Relaxed point defects in Ba2Pd9Sb3 (C2/c)

Each is one defect in a periodic cell, named by the atoms that it adds and removes. Nearby atoms may have rearranged, and its site needn't be the most stable one. Unless it was free, the lattice is the bulk crystal's, which may come from another functional.

One interstitial N atom (Ba12NPd54Sb18), relaxed in PBEsol with the lattice free:
85
Lattice="4.9175 0.0052 -9.6379 14.192 0.0182 0.0916 7.0806 -11.9436 0.0441" pbc="T T T"
Sb 15.54 -9.95 -9.567
Sb 15.556 -1.964 -9.566
Sb 6.181 -1.863 -9.587
Sb 25.006 -10.011 -9.498
Pd 13.193 -8.602 -9.542
Sb 17.918 -6.103 -9.502
Pd 13.204 -0.638 -9.532
Pd 20.271 -4.576 -9.373
Pd 8.507 -0.661 -8.975
Pd 22.622 -8.605 -8.933
Pd 15.532 -4.656 -8.93
Pd 10.792 -4.633 -8.801
Pd 17.936 -0.651 -8.768
Pd 17.879 -8.644 -8.72
Ba 13.225 -11.197 -7.189
Pd 19.297 -10.547 -7.161
Pd 10.738 -8.923 -7.185
Pd 9.35 -6.557 -7.19
Pd 12.193 -6.585 -7.228
Pd 17.887 -4.92 -7.163
Ba 8.332 -3.26 -7.158
Ba 13.249 -3.241 -7.234
Pd 19.308 -2.582 -7.169
Pd 10.805 -0.965 -7.188
Ba 22.5 -11.205 -7.087
Pd 16.438 -10.557 -7.117
Ba 15.402 -7.247 -7.117
Ba 20.346 -7.24 -7.145
Pd 16.486 -2.582 -7.149
Pd 10.764 -4.64 -5.623
Pd 3.667 -0.668 -5.597
Pd 17.839 -8.62 -5.519
Pd 13.102 -8.647 -5.355
Pd 6.009 -4.66 -5.402
Pd 13.132 -0.698 -5.359
Pd 15.455 -4.622 -4.86
Sb 10.719 -10.035 -4.784
Pd 8.349 -8.62 -4.838
Sb 13.1 -5.992 -4.792
Sb 17.826 -6.047 -4.767
Sb 8.368 -5.889 -4.782
Sb 10.727 -2.074 -4.772
Sb 5.987 -1.998 -4.812
Sb 15.481 -1.905 -4.762
Pd 8.351 -0.646 -4.835
Pd 17.839 -11.3 -4.692
Sb 20.187 -9.957 -4.715
Sb 15.456 -9.863 -4.708
Pd 10.739 -7.302 -4.72
Pd 17.83 -3.322 -4.589
Pd 13.068 -11.276 -4.143
Pd 20.175 -7.277 -4.104
Pd 12.984 -3.396 -4.134
Pd 8.335 -3.319 -3.977
Pd 22.528 -11.286 -3.919
Pd 15.408 -7.285 -3.883
Pd 6.89 -9.356 -2.362
Pd 9.726 -9.366 -2.378
Pd 8.322 -7 -2.378
Pd 16.867 -5.363 -2.361
Ba 5.859 -4.713 -2.355
Ba 10.776 -4.688 -2.363
Pd 6.895 -1.4 -2.367
Pd 9.729 -1.369 -2.377
Ba 3.705 -0.684 -2.417
Pd 15.352 -10.961 -2.305
Ba 12.916 -8.683 -2.304
Ba 17.881 -8.672 -2.341
Pd 14 -5.281 -2.291
Pd 15.52 -2.98 -2.289
Ba 12.949 -0.686 -2.305
N 13.484 -3.269 -2.105
Pd 8.312 -3.316 -0.766
Pd 8.284 -11.284 -0.729
Pd 15.39 -7.257 -0.748
Pd 3.583 -3.316 -0.584
Pd 17.733 -11.253 -0.486
Pd 10.652 -7.289 -0.527
Pd 12.948 -3.341 -0.09
Pd 13.001 -11.277 -0.002
Pd 5.877 -7.306 -0.032
Sb 8.274 -5.89 0.026
Sb 5.921 -2.072 0.038
Sb 15.369 -9.839 0.082
Sb 17.708 -5.945 0.105
